Monoclinic Zn2HgBiI3 from first principles

Zn2HgBiI3 was built from Hg3AsI3 (Pm; itself a constructed crystal) by replacing As by Bi, then replacing 66.7% of the Hg by Zn in an ordered pattern.

How was it computed?
VASP relaxed the cell in r2SCAN, with PBE PAW potentials (Zn, I, Hg, Bi_d), a 450 eV cutoff, Gaussian smearing of 0.02 eV. That geometry also served for G0W0@HSE06 (VASP).

Computing times, on virtual CPUs of a shared Intel Xeon server
Method | k-points | One run
r2SCAN (VASP) | 4×5×4 | not given
r2SCAN (GPAW) | 4×5×4 | 4 min on 8 CPUs
rSCAN (VASP) | 4×5×4 | not given
TPSSh (VASP) | 2×3×2 | not given
HSE06 (VASP) | 2×3×2 | not given
G0W0@HSE06 (VASP) | 2×3×2 | not given
QSGW (VASP) | 1×2×1 | not given
One run is the wall time to compute the 7-atom cell from scratch, at fixed geometry with those k-points, plus any analysis of its bands, orbitals and charges, which differs between methods.

The cell's proportions changed by 26% as it relaxed. The G0W0@HSE06 gap is rough, as its basis and k-mesh aren't fully converged. Spin-orbit coupling is left out of the properties listed below, though the crystal holds Bi, Hg and I. The formation energy's elemental references include the I2 molecule.

Where are the atoms?
data_Zn2HgBiI3
_symmetry_space_group_name_H-M 'Pm'
_symmetry_Int_Tables_number 6
_cell_length_a 7.391
_cell_length_b 4.595
_cell_length_c 7.906
_cell_angle_alpha 90
_cell_angle_beta 92.58
_cell_angle_gamma 90
loop_
_atom_site_label
_atom_site_fract_x
_atom_site_fract_y
_atom_site_fract_z
Bi1 0.8102 0 0.6923
I1 0.3795 0 0.1059
I2 0.8805 0.5 0.244
I3 0.3148 0.5 0.6335
Hg1 0.9975 0 0.0023
Zn1 0.4737 0 0.7957
Zn2 0.9394 0.5 0.5782

What is known of its stability?
At 0 K, the machine-learned potential SevenNet-0 finds almost no stiffness against one strain.

What does the calculation predict?
Band gap (eV): r2SCAN gives 0.70, G0W0@HSE06 gives 1.53
Formation energy (eV/atom): r2SCAN gives −0.436
Volume per atom (Å³): r2SCAN gives 38.31
Harmonic-mean electron mass (m_e): r2SCAN gives 0.121

In r2SCAN the gap is direct. QSGW tends to overestimate gaps. The self-consistent QSGW in the program VASP gives a band gap of 1.67 eV. LDA in the program GPAW disagrees on the band gap, giving 0.27 eV. vdW-DF3-opt1 typically makes a semiconductor's gap 1.2 eV too narrow. VdW-DF3-opt1 in the program Quantum ESPRESSO disagrees on the band gap, giving 0.29 eV.